Relaxed structures from a DFT study of the Σ9 (114)[1-10] symmetric tilt grain boundary in rock-salt MgO

They can include metastable forms and reference structures, such as a clean host or a free molecule. Learned potentials proposed many of the starting structures, and made any amorphous part.

One form of the boundary (58 Mg and 58 O atoms), relaxed in r2SCAN:
116
Lattice="2.9725 0 0 0 12.6113 0 0 2.8166 31.385" pbc="T T T"
Mg 0.743 3.864 0.255
O 0.743 10.17 0.264
O 2.229 5.249 0.737
Mg 2.229 11.56 0.741
O 0.743 0.346 1.237
Mg 0.743 6.647 1.236
Mg 2.229 1.764 1.728
O 2.229 8.067 1.728
O 0.743 3.137 2.223
Mg 0.743 9.441 2.228
Mg 2.229 4.57 2.762
O 2.229 10.879 2.773
O 0.743 5.954 3.194
Mg 0.743 12.273 3.197
O 2.229 1.019 3.71
Mg 2.229 7.31 3.696
Mg 0.743 2.486 4.21
O 0.743 8.777 4.19
O 2.229 3.827 4.699
Mg 2.229 10.112 4.704
Mg 0.743 5.247 5.39
O 0.743 11.546 5.406
O 2.229 6.676 5.64
Mg 2.229 13.038 5.657
Mg 0.743 7.941 6.108
O 0.743 1.683 6.183
Mg 2.229 3.106 6.669
O 2.229 9.315 6.671
O 0.743 4.326 7.169
Mg 0.743 10.513 7.159
Mg 0.743 4.208 9.025
O 0.743 10.637 9.014
O 2.229 3.01 9.516
Mg 2.229 9.414 9.514
O 0.743 7.993 10
Mg 0.743 1.639 10.081
Mg 2.229 6.735 10.527
O 2.229 12.984 10.55
O 0.743 5.243 10.776
Mg 0.743 11.555 10.793
Mg 2.229 3.812 11.482
O 2.229 10.139 11.485
O 0.743 2.475 11.997
Mg 0.743 8.795 11.973
O 2.229 7.331 12.474
Mg 2.229 13.621 12.493
Mg 0.743 5.972 12.993
O 0.743 12.263 13.002
O 2.229 4.579 13.41
Mg 2.229 10.879 13.421
Mg 0.743 3.147 13.957
O 0.743 9.452 13.96
O 2.229 1.764 14.46
Mg 2.229 8.073 14.455
O 0.743 6.662 14.948
Mg 0.743 12.961 14.954
Mg 2.229 5.26 15.46
O 2.229 11.555 15.471
O 0.743 3.872 15.914
Mg 0.743 10.168 15.925
Mg 2.229 2.467 16.431
O 2.229 8.766 16.437
Mg 0.743 7.355 16.93
O 0.743 13.664 16.925
O 2.229 5.976 17.425
Mg 2.229 12.281 17.428
Mg 0.743 4.549 17.964
O 0.743 10.849 17.975
O 2.229 3.165 18.383
Mg 2.229 9.456 18.392
Mg 0.743 1.807 18.892
O 0.743 8.097 18.911
Mg 2.229 6.632 19.412
O 2.229 12.953 19.388
O 0.743 5.289 19.9
Mg 0.743 11.616 19.903
Mg 2.229 3.872 20.592
O 2.229 10.185 20.609
O 0.743 2.444 20.835
Mg 0.743 8.693 20.858
Mg 2.229 13.789 21.304
O 2.229 7.435 21.385
Mg 0.743 6.014 21.871
O 0.743 12.417 21.869
O 2.229 4.791 22.371
Mg 2.229 11.22 22.36
Mg 2.229 4.915 24.226
O 2.229 11.101 24.216
O 0.743 6.113 24.714
Mg 0.743 12.322 24.716
O 2.229 13.745 25.202
Mg 2.229 7.487 25.277
Mg 0.743 2.39 25.728
O 0.743 8.752 25.745
O 2.229 3.882 25.979
Mg 2.229 10.181 25.995
Mg 0.743 5.316 26.681
O 0.743 11.601 26.686
O 2.229 6.651 27.195
Mg 2.229 12.942 27.175
Mg 0.743 8.118 27.689
O 0.743 14.409 27.675
Mg 2.229 3.155 28.188
O 2.229 9.474 28.191
O 0.743 4.549 28.612
Mg 0.743 10.858 28.623
Mg 2.229 5.987 29.157
O 2.229 12.291 29.162
O 0.743 7.361 29.657
Mg 0.743 13.664 29.657
Mg 2.229 8.781 30.149
O 2.229 15.082 30.148
Mg 0.743 3.868 30.644
O 0.743 10.179 30.648
O 2.229 5.257 31.121
Mg 2.229 11.564 31.13

One form of the boundary (124 Mg and 124 O atoms), relaxed in r2SCAN:
248
Lattice="5.945 0 0 0 12.6113 0 0 2.8014 33.4327" pbc="T T T"
O 1.486 0 0
O 4.459 0 0
Mg 1.486 6.306 0.001
Mg 4.459 6.306 -0.001
Mg 2.974 1.402 0.501
Mg 5.943 1.402 0.501
O 2.974 7.705 0.495
O 5.944 7.705 0.495
O 1.486 2.807 1.001
O 4.459 2.807 1
Mg 1.486 9.109 0.99
Mg 4.459 9.11 0.988
Mg 2.974 4.202 1.486
Mg 5.944 4.202 1.486
O 2.974 10.504 1.474
O 5.943 10.504 1.474
O 1.486 5.604 1.984
O 4.459 5.605 1.985
Mg 1.486 11.908 1.972
Mg 4.459 11.906 1.979
O 2.974 0.704 2.477
O 5.944 0.704 2.477
Mg 0.001 7.011 2.48
Mg 2.972 7.011 2.48
Mg 1.486 2.1 2.974
Mg 4.459 2.104 2.993
O 1.486 8.403 2.968
O 4.459 8.406 2.985
O 2.977 3.507 3.487
O 5.941 3.507 3.487
Mg 2.978 9.808 3.47
Mg 5.939 9.808 3.47
Mg 1.486 4.901 3.948
Mg 4.459 4.896 3.949
O 1.486 11.207 3.916
O 4.459 11.196 3.948
Mg 2.98 12.604 4.45
Mg 5.938 12.604 4.45
O 2.978 6.305 4.461
O 5.94 6.305 4.461
O 1.486 1.409 4.95
O 4.459 1.413 4.966
Mg 1.486 7.737 4.972
Mg 4.459 7.725 4.977
Mg 0.066 2.766 5.493
Mg 2.907 2.766 5.493
O 0.045 9.081 5.482
O 2.927 9.081 5.482
Mg 1.486 10.574 5.85
O 1.486 4.251 5.925
O 4.459 4.177 6.036
Mg 4.459 10.492 6.035
Mg 0.037 5.611 6.374
Mg 2.935 5.611 6.374
O 0.032 11.888 6.379
O 2.941 11.888 6.379
Mg 1.486 0.654 6.946
Mg 4.459 13.14 6.894
O 4.459 6.832 6.959
O 1.486 6.994 7.018
O 3.012 1.856 7.528
O 5.905 1.856 7.528
Mg 3.067 8.173 7.576
Mg 5.851 8.173 7.576
Mg 4.459 3.169 7.685
O 4.459 9.588 7.718
O 4.459 3.283 9.495
Mg 4.459 9.474 9.528
Mg 3.067 1.867 9.636
Mg 5.851 1.867 9.636
O 3.012 8.161 9.685
O 5.905 8.161 9.685
O 1.486 13.299 10.193
Mg 4.459 6.834 10.319
Mg 1.486 6.959 10.267
O 4.459 13.137 10.253
O 0.032 5.582 10.834
O 2.941 5.582 10.834
Mg 0.037 11.916 10.838
Mg 2.935 11.916 10.838
Mg 4.459 4.186 11.177
O 4.459 10.482 11.177
O 1.486 10.556 11.288
Mg 1.486 4.268 11.363
O 0.045 2.775 11.73
O 2.927 2.775 11.73
Mg 0.066 9.072 11.721
Mg 2.907 9.072 11.721
Mg 1.486 1.431 12.24
Mg 4.459 1.419 12.235
O 4.459 7.718 12.248
O 1.486 7.714 12.264
Mg 2.98 6.297 12.763
Mg 5.938 6.297 12.763
O 2.978 12.611 12.75
O 5.94 12.611 12.75
O 1.486 4.902 13.296
O 4.459 4.89 13.265
Mg 1.486 11.207 13.263
Mg 4.459 11.201 13.263
Mg 2.978 3.502 13.742
Mg 5.939 3.502 13.742
O 2.977 9.812 13.726
O 5.941 9.812 13.726
O 1.486 2.098 14.243
O 4.459 2.1 14.227
Mg 1.486 8.405 14.24
Mg 4.459 8.408 14.222
O 2.974 7.008 14.738
O 5.944 7.008 14.738
Mg 0.001 13.316 14.731
Mg 2.972 13.316 14.731
Mg 1.486 5.602 15.24
Mg 4.459 5.6 15.233
O 1.486 11.91 15.224
O 4.459 11.912 15.223
O 2.974 4.199 15.737
O 5.943 4.199 15.737
Mg 0 10.509 15.724
Mg 2.973 10.509 15.724
Mg 1.486 2.802 16.221
Mg 4.459 2.803 16.224
O 1.486 9.11 16.214
O 4.459 9.11 16.214
O 0 1.401 16.716
O 2.973 1.401 16.716
Mg 0 7.706 16.716
Mg 2.973 7.706 16.716
O 1.486 6.303 17.219
O 4.459 6.303 17.219
Mg 1.486 12.61 17.209
Mg 4.459 12.61 17.211
Mg 0 4.904 17.709
Mg 2.972 4.904 17.709
O 0.002 11.214 17.695
O 2.971 11.214 17.695
O 1.486 3.501 18.209
O 4.459 3.503 18.209
Mg 1.486 9.812 18.2
Mg 4.459 9.811 18.192
Mg 2.973 2.096 18.702
Mg 5.944 2.096 18.702
O 0.001 8.404 18.694
O 2.971 8.404 18.694
Mg 1.486 7.004 19.211
Mg 4.459 7.008 19.192
O 1.486 13.313 19.206
O 4.459 13.315 19.189
O 0.004 5.601 19.707
O 2.968 5.601 19.707
Mg 0.006 11.911 19.691
Mg 2.967 11.911 19.691
O 4.459 10.511 20.136
Mg 1.486 4.212 20.17
Mg 4.459 4.206 20.17
O 1.486 10.523 20.168
O 0.005 2.802 20.682
O 2.967 2.802 20.682
Mg 0.007 9.115 20.67
Mg 2.965 9.115 20.67
O 1.486 7.695 21.185
O 4.459 7.698 21.169
Mg 1.486 13.994 21.198
Mg 4.459 13.982 21.193
Mg 3.038 6.341 21.712
Mg 5.879 6.341 21.712
O 3.018 12.638 21.703
O 5.9 12.638 21.703
O 4.459 4.856 22.145
Mg 4.459 11.144 22.07
O 1.486 4.931 22.256
Mg 1.486 11.227 22.256
Mg 3.01 3.496 22.595
Mg 5.908 3.496 22.595
O 3.004 9.831 22.599
O 5.913 9.831 22.599
Mg 1.486 8.579 23.113
O 4.459 2.114 23.239
O 1.486 2.276 23.18
Mg 4.459 8.453 23.166
O 0.04 7.251 23.748
O 2.933 7.251 23.748
Mg 0.094 13.545 23.796
Mg 2.878 13.545 23.796
Mg 1.486 5.938 23.905
O 1.486 12.13 23.938
O 1.486 5.824 25.715
Mg 1.486 12.243 25.748
Mg 0.094 7.24 25.857
Mg 2.878 7.24 25.857
O 0.04 13.556 25.905
O 2.933 13.556 25.905
O 4.459 8.419 26.415
Mg 1.486 2.273 26.539
O 1.486 8.581 26.474
Mg 4.459 14.759 26.487
O 3.004 3.525 27.054
O 5.913 3.525 27.054
Mg 3.01 9.802 27.059
Mg 5.908 9.802 27.059
Mg 1.486 4.921 27.397
O 1.486 11.236 27.397
O 4.459 11.161 27.508
Mg 4.459 4.838 27.583
Mg 3.038 12.646 27.94
Mg 5.879 12.646 27.94
O 3.018 6.332 27.951
O 5.9 6.332 27.951
Mg 1.486 7.687 28.456
Mg 4.459 7.676 28.461
O 1.486 14 28.467
O 4.459 14.003 28.482
Mg 0.007 2.809 28.983
Mg 2.965 2.809 28.983
O 0.006 9.108 28.972
O 2.967 9.108 28.972
O 1.486 4.217 29.485
O 4.459 4.205 29.516
Mg 1.486 10.517 29.484
Mg 4.459 10.512 29.484
O 0.004 11.905 29.945
O 2.968 11.905 29.945
Mg 0.006 5.605 29.963
Mg 2.967 5.605 29.963
O 1.486 7.007 30.448
Mg 1.486 13.309 30.44
O 4.459 7.01 30.465
Mg 4.459 13.313 30.459
Mg 2.973 8.402 30.953
Mg 5.944 8.402 30.953
O 0.001 14.709 30.956
O 2.971 14.709 30.956
O 1.486 9.807 31.448
O 4.459 9.809 31.449
Mg 1.486 3.506 31.454
Mg 4.459 3.505 31.461
Mg 0.001 11.21 31.946
Mg 2.971 11.21 31.946
O 0.002 4.908 31.958
O 2.971 4.908 31.958
Mg 1.486 6.303 32.445
Mg 4.459 6.304 32.443
O 1.486 12.605 32.433
O 4.459 12.606 32.432
O 0.001 7.708 32.938
O 2.971 7.708 32.938
Mg 0.002 14.01 32.932
Mg 2.971 14.01 32.932

One form of the boundary (120 Mg and 120 O atoms), relaxed in r2SCAN:
240
Lattice="5.945 0 0 0 12.6113 0 -1.4867 -4.9885 32.6032" pbc="T T T"
Mg 0 0 0
Mg 2.973 0 0
O 0 6.306 0
O 2.973 6.306 0
O 1.486 1.398 0.499
O 4.459 1.397 0.496
Mg 1.486 7.713 0.51
Mg 4.459 7.714 0.509
Mg 0 2.797 0.973
Mg 2.972 2.797 0.973
O -0.001 9.114 0.994
O 2.973 9.114 0.994
O 1.486 4.193 1.478
O 4.459 4.195 1.469
Mg 1.486 10.506 1.503
Mg 4.459 10.508 1.505
Mg 0 5.61 1.959
Mg 2.973 5.61 1.959
O 0 11.92 1.999
O 2.973 11.921 1.999
Mg 1.486 0.693 2.485
Mg 4.459 0.694 2.502
O 1.486 6.995 2.464
O 4.459 6.999 2.462
O -0.01 2.103 2.994
O 2.983 2.103 2.994
Mg 0 8.423 3.004
Mg 2.973 8.423 3.004
Mg 1.486 3.496 3.442
Mg 4.459 3.504 3.41
O 1.486 9.81 3.459
O 4.459 9.813 3.465
O -0.013 4.88 3.935
O 2.986 4.88 3.935
Mg 0.005 11.177 3.984
Mg 2.968 11.177 3.984
Mg 1.486 6.322 4.417
Mg 4.459 6.31 4.418
O 1.486 0.024 4.505
O 4.459 0.044 4.52
O -0.002 7.664 4.925
O 2.975 7.664 4.925
Mg 0.055 1.393 4.987
Mg 2.918 1.393 4.987
O 1.486 2.824 5.426
O 4.459 2.75 5.649
Mg 1.486 9.122 5.611
Mg 4.459 9.098 5.594
Mg 0.032 4.226 5.871
Mg 2.941 4.226 5.871
O 0.008 10.512 5.906
O 2.965 10.512 5.906
Mg 4.459 -0.867 6.408
O 1.486 5.516 6.43
O 4.459 5.49 6.431
Mg 1.486 -0.756 6.459
Mg -0.001 6.929 6.831
Mg 2.973 6.929 6.831
O -0.043 0.397 7.21
O 3.016 0.397 7.21
Mg 4.459 1.748 7.325
O 4.459 8.149 7.37
O 1.486 8.151 7.368
Mg -0.099 0.365 9.231
Mg 3.071 0.366 9.232
O 4.459 1.808 9.197
Mg 1.486 7.994 9.187
Mg 4.459 7.995 9.192
O 0 6.803 9.712
O 2.973 6.803 9.712
O 4.459 -0.894 10.048
O 1.486 -0.739 9.995
Mg 1.486 5.433 10.193
Mg 4.459 5.414 10.186
Mg 0.006 10.514 10.623
Mg 2.966 10.514 10.623
O 0.021 4.139 10.675
O 2.952 4.138 10.675
Mg 4.459 2.697 10.909
O 4.459 9.037 10.95
O 1.486 9.078 10.913
Mg 1.486 2.793 11.195
O 0.033 1.359 11.58
O 2.939 1.359 11.58
Mg -0.005 7.597 11.623
Mg 2.978 7.598 11.623
Mg 1.486 0.011 12.011
Mg 4.459 0.013 12.002
O 1.486 6.267 12.143
O 4.459 6.254 12.142
O 0.006 -1.462 12.548
O 2.967 -1.462 12.548
Mg -0.015 4.828 12.625
Mg 2.987 4.828 12.625
O 1.486 3.46 13.133
O 4.459 3.454 13.125
Mg 1.486 9.782 13.088
Mg 4.459 9.779 13.076
O 0.001 8.385 13.538
O 2.971 8.384 13.539
Mg -0.013 2.058 13.562
Mg 2.985 2.058 13.561
O 1.486 0.644 14.069
O 4.459 0.641 14.054
Mg 1.486 6.95 14.088
Mg 4.459 6.952 14.091
Mg 0.001 -0.732 14.544
Mg 2.971 -0.732 14.545
O 0 5.573 14.589
O 2.973 5.573 14.589
O 4.459 -2.146 15.049
O 1.486 -2.147 15.053
Mg 1.486 4.157 15.077
Mg 4.459 4.154 15.074
O -0.001 2.751 15.564
O 2.973 2.751 15.564
Mg 0 9.069 15.563
Mg 2.973 9.069 15.562
Mg 1.486 1.361 16.04
Mg 4.459 1.36 16.044
O 1.485 7.68 16.05
O 4.46 7.68 16.05
O -0.002 -0.057 16.554
O 2.974 -0.057 16.553
Mg 0 6.263 16.559
Mg 2.972 6.262 16.563
Mg 1.486 -1.446 17.041
Mg 4.459 -1.446 17.04
O 1.485 4.872 17.039
O 4.459 4.872 17.039
Mg 0 3.468 17.529
Mg 2.973 3.466 17.526
O 2.973 9.77 17.55
O 0 9.769 17.554
O 1.486 2.05 18.014
O 4.459 2.05 18.015
Mg 1.487 8.354 18.058
Mg 4.457 8.355 18.059
Mg 0 0.671 18.512
Mg 2.972 0.672 18.516
O 0 6.982 18.549
O 2.972 6.979 18.534
Mg 1.473 5.565 19.042
Mg 4.472 5.565 19.042
O 1.487 -0.762 19.064
O 4.457 -0.762 19.065
Mg 0 -2.156 19.527
Mg 2.972 -2.159 19.515
O 0 4.169 19.478
O 2.972 4.163 19.47
Mg 1.471 2.795 19.978
Mg 4.474 2.795 19.978
O 1.492 9.085 20.055
O 4.453 9.085 20.056
O 0 1.369 20.461
O 2.972 1.356 20.46
Mg 0 7.61 20.601
Mg 2.972 7.612 20.593
Mg 1.481 0.025 20.981
Mg 4.464 0.025 20.981
O 1.52 6.264 21.023
O 4.425 6.264 21.023
Mg 2.972 4.83 21.409
O 2.972 -1.455 21.69
O 0 -1.414 21.654
Mg 0 4.926 21.694
O 1.506 3.484 21.928
O 4.438 3.484 21.928
Mg 1.492 -2.891 21.98
Mg 4.452 -2.891 21.98
Mg 0 2.209 22.417
Mg 2.972 2.19 22.41
O 2.972 8.361 22.608
O 0 8.517 22.555
O 1.486 0.82 22.891
O 4.458 0.82 22.891
Mg 0 -0.372 23.411
Mg 2.972 -0.371 23.416
O 0 5.815 23.407
Mg 1.387 7.257 23.371
Mg 4.557 7.257 23.372
O 0 -0.526 25.233
O 2.972 -0.528 25.235
Mg 0 5.875 25.278
O 1.443 7.226 25.393
O 4.501 7.226 25.393
Mg 1.485 0.694 25.773
Mg 4.459 0.694 25.773
Mg 2.972 8.379 26.144
O 0 2.133 26.172
O 2.972 2.107 26.173
Mg 0 8.49 26.195
O 1.494 -2.889 26.697
O 4.45 -2.889 26.697
Mg 1.517 3.397 26.733
Mg 4.427 3.397 26.733
Mg -0.001 -1.475 27.009
Mg 2.972 -1.5 26.992
O -0.001 4.873 26.955
O 2.972 4.799 27.177
Mg 1.54 6.229 27.616
Mg 4.404 6.229 27.616
O 1.484 -0.041 27.678
O 4.46 -0.041 27.678
O 0 7.578 28.083
O 2.972 7.599 28.098
Mg 0 1.313 28.185
Mg 2.972 1.301 28.186
Mg 1.49 -3.554 28.619
Mg 4.454 -3.554 28.619
O 1.472 2.743 28.669
O 4.472 2.743 28.669
O 0 -2.19 29.138
O 2.972 -2.187 29.144
Mg 0 4.119 29.193
Mg 2.972 4.126 29.162
Mg 1.486 -0.8 29.599
Mg 4.459 -0.8 29.599
O 1.475 5.52 29.609
O 4.469 5.52 29.609
O 0 0.624 30.142
O 2.972 0.627 30.139
Mg 0 6.929 30.101
Mg 2.972 6.93 30.118
O 1.486 -4.298 30.604
O 4.459 -4.298 30.604
Mg 1.486 2.013 30.644
Mg 4.458 2.013 30.644
Mg 0 -2.885 31.098
Mg 2.972 -2.883 31.101
O 0 3.428 31.134
O 2.972 3.429 31.126
O 1.485 -1.491 31.61
O 4.459 -1.491 31.61
Mg 1.486 4.826 31.631
Mg 4.458 4.826 31.631
Mg 0 -0.091 32.095
Mg 2.972 -0.09 32.093
O 0 6.226 32.107
O 2.972 6.225 32.104

One form of the boundary (60 Mg and 60 O atoms), relaxed in r2SCAN:
120
Lattice="2.9725 0 0 0 12.6113 0 0.4251 -5.8021 31.9082" pbc="T T T"
Mg 2.223 3.842 0.248
O 2.235 10.147 0.194
Mg 0.749 11.559 0.728
O 0.736 5.249 0.751
O 2.237 0.359 1.244
Mg 2.224 6.665 1.224
O 0.743 8.04 1.705
Mg 0.748 1.737 1.779
Mg 2.239 9.48 2.239
O 2.216 3.169 2.337
Mg 0.718 4.549 2.69
O 0.761 10.852 2.666
Mg 2.255 -0.395 3.219
O 2.203 5.915 3.204
O 0.77 1.068 3.736
Mg 0.738 7.401 3.676
O 2.236 8.72 4.151
Mg 2.238 2.334 4.333
Mg 0.779 10.173 4.833
O 0.626 3.845 5.082
Mg 2.167 5.37 5.128
O 2.277 11.54 5.111
Mg 0.827 0.212 5.707
O 0.716 6.611 5.664
Mg 2.263 8.039 6.101
O 2.346 1.4 6.34
O 0.779 9.25 6.595
Mg 2.774 3.202 6.878
O 1.182 3.018 8.179
Mg 0.914 9.048 8.411
Mg 2.403 1.442 8.588
O 2.402 7.841 8.859
O 0.93 0.163 9.225
Mg 0.957 6.455 9.374
Mg 2.423 -1.088 9.819
O 2.462 5.185 9.818
Mg 0.992 3.732 10.043
O 0.936 10.063 10.135
O 2.461 2.321 10.685
Mg 2.427 8.602 10.815
Mg 0.958 1.003 11.2
O 0.948 7.27 11.305
O 2.432 -0.468 11.735
Mg 2.449 5.8 11.772
Mg 0.946 -1.833 12.264
O 0.966 4.446 12.26
Mg 2.451 3.064 12.673
O 2.435 9.377 12.716
O 0.958 1.647 13.201
Mg 0.953 7.935 13.258
Mg 2.44 0.274 13.709
O 2.443 6.557 13.751
O 0.952 -1.149 14.216
Mg 0.959 5.134 14.231
Mg 2.439 -2.546 14.722
O 2.445 3.75 14.72
Mg 0.956 2.365 15.192
O 0.955 8.664 15.211
O 2.441 0.954 15.688
Mg 2.443 7.242 15.719
Mg 0.955 -0.432 16.189
O 0.957 5.856 16.22
O 2.442 -1.854 16.698
Mg 2.441 4.444 16.716
O 0.953 3.059 17.188
Mg 0.958 9.355 17.186
Mg 2.438 1.675 17.677
O 2.446 7.959 17.693
O 0.955 0.252 18.158
Mg 0.957 6.535 18.199
Mg 2.444 -1.126 18.65
O 2.439 5.162 18.707
O 0.963 -2.568 19.192
Mg 0.947 3.746 19.236
O 2.432 2.363 19.648
Mg 2.451 8.642 19.644
Mg 0.948 1.009 20.136
O 0.965 7.277 20.173
O 2.449 -0.461 20.603
Mg 2.44 5.806 20.708
Mg 0.97 -1.793 21.093
O 0.936 4.488 21.223
O 2.461 -3.253 21.773
Mg 2.405 3.077 21.865
O 0.935 1.624 22.09
Mg 0.975 7.897 22.09
Mg 2.441 0.355 22.534
O 2.467 6.646 22.683
O 0.995 -1.032 23.049
Mg 0.995 5.368 23.32
Mg 2.484 -2.239 23.497
O 2.215 3.791 23.729
Mg 0.623 3.607 25.03
O 2.619 -2.44 25.314
O 1.051 5.409 25.569
Mg 1.134 -1.229 25.808
O 2.682 0.198 26.244
Mg 2.571 6.598 26.202
O 1.12 -4.731 26.797
Mg 1.231 1.439 26.78
O 2.772 2.964 26.827
Mg 2.619 -3.364 27.075
Mg 1.159 4.475 27.575
O 1.162 -1.911 27.757
Mg 2.659 -0.592 28.232
O 2.628 5.742 28.172
O 1.195 0.894 28.704
Mg 1.142 7.204 28.689
O 2.637 -4.043 29.243
Mg 2.68 2.26 29.218
O 1.181 3.64 29.571
Mg 1.158 -2.671 29.669
Mg 2.65 5.072 30.13
O 2.655 -1.231 30.203
Mg 1.173 0.145 30.684
O 1.161 6.45 30.664
Mg 2.648 -4.75 31.18
O 2.662 1.56 31.157
O 1.163 -3.337 31.714
Mg 1.175 2.967 31.66

One form of the boundary (58 Mg and 58 O atoms), relaxed in r2SCAN:
116
Lattice="2.9725 0 0 0 12.6113 0 0 -5.2305 32.3789" pbc="T T T"
Mg 1.486 0 0
O 1.486 6.306 0
O 0 1.395 0.496
Mg 0 7.71 0.479
Mg 1.486 2.789 1.007
O 1.486 9.114 0.983
O 0 4.197 1.485
Mg 0 10.526 1.476
Mg 1.486 5.583 1.969
O 1.486 11.918 2.009
Mg 0 0.73 2.542
O 0 7.003 2.456
Mg 1.486 8.395 2.917
O 1.486 2.101 2.988
Mg 0 3.457 3.491
O 0 9.808 3.45
O 1.486 4.899 3.948
Mg 1.486 11.236 3.955
Mg 0 6.262 4.411
O 0 0.006 4.537
O 1.486 7.67 4.908
Mg 1.486 1.44 5.262
Mg 0 9.038 5.321
O 0 2.845 5.49
Mg 1.486 4.193 5.921
O 1.486 10.426 5.921
Mg 0 -0.692 6.408
O 0 5.574 6.44
Mg 1.486 6.889 6.87
O 1.486 0.305 7.189
O 0 8.305 7.354
Mg 1.486 9.526 7.64
Mg 1.486 -0.026 9.117
O 1.486 10.428 9.274
Mg 0 9.134 9.955
O 1.486 7.783 10.32
O 0 -0.021 10.46
Mg 0 6.429 10.858
Mg 1.486 -1.344 11.253
O 1.486 5.076 11.251
Mg 0 3.71 11.771
O 0 9.91 11.796
O 1.486 2.351 12.174
Mg 1.486 8.52 12.347
Mg 0 0.939 12.425
O 0 7.159 12.802
O 1.486 -0.514 13.099
Mg 1.486 5.76 13.295
Mg 0 -1.906 13.716
O 0 4.396 13.741
Mg 1.486 2.964 14.178
O 1.486 9.283 14.249
O 0 1.591 14.65
Mg 0 7.87 14.792
Mg 1.486 0.223 15.09
O 1.486 6.488 15.258
O 0 -1.207 15.641
Mg 0 5.08 15.739
Mg 1.486 -2.615 16.189
O 1.486 3.69 16.189
Mg 0 2.301 16.639
O 0 8.588 16.738
O 1.486 0.893 17.121
Mg 1.486 7.158 17.289
Mg 0 -0.489 17.587
O 0 5.79 17.729
O 1.486 -1.903 18.13
Mg 1.486 4.417 18.201
O 0 2.985 18.638
Mg 0 9.287 18.663
Mg 1.486 1.621 19.084
O 1.486 7.895 19.28
O 0 0.222 19.576
Mg 1.486 -1.139 20.032
Mg 0 6.441 19.954
O 1.486 5.029 20.205
O 0 -2.529 20.583
Mg 0 3.67 20.608
O 1.486 2.305 21.128
Mg 1.486 8.725 21.126
Mg 0 0.952 21.521
O 0 7.402 21.919
O 1.486 -0.402 22.059
Mg 0 -1.753 22.424
O 1.486 -3.047 23.105
Mg 1.486 7.407 23.261
Mg 1.486 -2.145 24.739
O 0 -0.925 25.024
O 1.486 7.076 25.19
Mg 1.486 0.492 25.509
O 0 1.807 25.938
Mg 0 8.073 25.971
O 1.486 -3.045 26.458
Mg 1.486 3.188 26.458
O 0 4.535 26.889
Mg 0 -1.657 27.057
Mg 1.486 5.941 27.117
O 1.486 -0.289 27.471
O 0 7.375 27.842
Mg 0 1.118 27.968
Mg 1.486 -3.855 28.424
O 1.486 2.481 28.431
O 0 -2.427 28.928
Mg 0 3.924 28.888
O 1.486 5.28 29.391
Mg 1.486 -1.014 29.462
Mg 0 6.651 29.837
O 0 0.378 29.923
O 1.486 -4.537 30.37
Mg 1.486 1.798 30.409
Mg 0 -3.145 30.903
O 0 3.183 30.894
O 1.486 -1.734 31.396
Mg 1.486 4.592 31.372
Mg 0 -0.329 31.9
O 0 5.986 31.883
